Relaxed point defects in LaAu11Ga (C2/m)

Each is one defect in a periodic cell, named by the atoms that it adds and removes. Nearby atoms may have rearranged, and its site needn't be the most stable one. Unless it was free, the lattice is the bulk crystal's, which may come from another functional.

One La vacancy (Au44Ga4La3), relaxed in r2SCAN:
51
Lattice="-4.8689 -6.6392 6.7667 4.8689 -6.6392 -6.7667 1.2565 0 13.6194" pbc="T T T"
Au 3.407 -6.639 -3.182
Au 2.779 -9.163 -2.248
Au 2.779 -4.116 -2.248
Au 1.362 -9.943 0.132
La 2.784 -6.639 0.057
Au 1.362 -3.336 0.132
Au -0.153 -8.029 1.525
Au -0.153 -5.25 1.525
Au -0.158 -10.997 2.317
Au -0.158 -2.281 2.317
Au 2.721 -8.947 2.441
Au 2.721 -4.332 2.441
Au 1.678 -6.639 3.531
Ga -0.898 -6.639 3.587
Ga 5.06 -6.639 3.874
Au 0.498 -9.042 4.407
Au 0.498 -4.236 4.407
Au 0.713 -11.91 5.214
Au 3.444 -8.078 5.193
Au 3.444 -5.201 5.193
Au 0.713 -1.369 5.214
Au -2.064 -8.007 5.472
Au -2.064 -5.272 5.472
Au 1.986 -9.987 6.692
Au 1.986 -3.291 6.692
La 0.628 -6.639 6.81
Au -0.73 -9.987 6.927
Au -0.73 -3.291 6.927
Au 3.32 -8.007 8.147
Au 3.32 -5.272 8.147
Au 0.544 -11.91 8.405
Au -2.187 -8.078 8.427
Au -2.187 -5.201 8.427
Au 0.544 -1.369 8.405
Au 0.758 -9.042 9.212
Au 0.758 -4.236 9.212
Ga -3.804 -6.639 9.745
Ga 2.155 -6.639 10.033
Au -0.422 -6.639 10.088
Au -1.465 -8.947 11.179
Au -1.465 -4.332 11.179
Au 1.415 -10.997 11.302
Au 1.415 -2.281 11.302
Au 1.41 -8.029 12.095
Au 1.41 -5.25 12.095
Au -0.105 -9.943 13.488
Au -0.105 -3.336 13.488
La -1.528 -6.639 13.563
Au -1.523 -9.163 15.868
Au -1.523 -4.116 15.868
Au -2.15 -6.639 16.802

One Au vacancy (Au43Ga4La4), relaxed in r2SCAN:
51
Lattice="-4.8689 -6.6392 6.7667 4.8689 -6.6392 -6.7667 1.2565 0 13.6194" pbc="T T T"
Au 2.876 -8.862 -2.302
Au 2.876 -4.417 -2.302
Au 1.374 -9.959 0.011
Au 1.374 -3.32 0.011
La 2.773 -6.639 0.108
Au -0.084 -8.024 1.435
Au -0.084 -5.254 1.435
Au -0.127 -11.056 2.323
Au -0.127 -2.222 2.323
Au 2.708 -8.95 2.406
Au 2.708 -4.329 2.406
Ga -1.06 -6.639 3.394
Ga 4.437 -6.639 3.437
Au 1.579 -6.639 3.534
Au 0.567 -9.089 4.421
Au 0.567 -4.19 4.421
Au 0.735 -11.912 5.293
Au 3.422 -8.037 5.327
Au 3.422 -5.241 5.327
Au 0.735 -1.366 5.293
Au -2.037 -8.024 5.353
Au -2.037 -5.254 5.353
Au 2.003 -9.959 6.82
La 6.101 -6.639 6.766
Au 2.003 -3.32 6.82
Au -0.758 -9.962 6.858
La 0.598 -6.639 6.87
Au -0.758 -3.317 6.858
Au 0.583 -11.881 8.314
Au 3.271 -8.005 8.348
Au 3.271 -5.273 8.348
Au 0.583 -1.398 8.314
Au -2.216 -8.042 8.437
Au -2.216 -5.237 8.437
Au 0.629 -9.006 9.192
Au 0.629 -4.273 9.192
Ga -3.955 -6.639 9.903
Au -0.432 -6.639 10.204
Ga 3.091 -6.639 10.505
Au 1.297 -10.968 11.235
Au -1.493 -9.006 11.215
Au -1.493 -4.273 11.215
Au 1.297 -2.31 11.235
Au 1.352 -8.042 11.971
Au 1.352 -5.237 11.971
Au -0.105 -9.962 13.55
La -1.461 -6.639 13.538
Au -0.105 -3.317 13.55
Au -1.431 -9.089 15.987
Au -1.431 -4.19 15.987
Au -2.443 -6.639 16.874

One Ga vacancy (Au44Ga3La4), relaxed in r2SCAN:
51
Lattice="-4.8689 -6.6392 6.7667 4.8689 -6.6392 -6.7667 1.2565 0 13.6194" pbc="T T T"
Au 3.809 -6.639 -3.373
Au 2.72 -8.982 -2.351
Au 2.72 -4.297 -2.351
Au 1.374 -9.959 0.011
La 2.671 -6.639 0.044
Au 1.374 -3.32 0.011
Au -0.13 -8.012 1.742
Au -0.13 -5.266 1.742
Au 0.029 -10.936 2.372
Au 2.784 -9.05 2.35
Au 2.784 -4.228 2.35
Au 0.029 -2.343 2.372
Au 1.757 -6.639 3.334
Ga 4.437 -6.639 3.437
Au 0.687 -8.968 4.405
Au 0.687 -4.31 4.405
Au -1.99 -8.012 5.046
Au -1.99 -5.266 5.046
Au 0.71 -11.885 5.309
Au 0.71 -1.393 5.309
Au 3.492 -8.038 5.375
Au 3.492 -5.24 5.375
Au -0.746 -9.886 6.695
La -4.791 -6.639 6.745
La 0.587 -6.639 6.728
Au -0.746 -3.392 6.695
Au 2.003 -9.959 6.82
Au 2.003 -3.32 6.82
Au -2.187 -8.022 8.228
Au -2.187 -5.256 8.228
Au 0.513 -11.88 8.265
Au 3.295 -8.033 8.332
Au 3.295 -5.246 8.332
Au 0.513 -1.399 8.265
Au 0.588 -9.005 9.136
Au 0.588 -4.273 9.136
Ga -3.144 -6.639 10.178
Au -0.432 -6.639 10.204
Ga 2.28 -6.639 10.23
Au 1.221 -10.867 11.291
Au -1.452 -9.005 11.272
Au -1.452 -4.273 11.272
Au 1.221 -2.411 11.291
Au 1.323 -8.022 12.179
Au 1.323 -5.256 12.179
Au -0.118 -9.886 13.712
La -1.451 -6.639 13.68
Au -0.118 -3.392 13.712
Au -1.551 -8.968 16.003
Au -1.551 -4.31 16.003
Au -2.621 -6.639 17.073
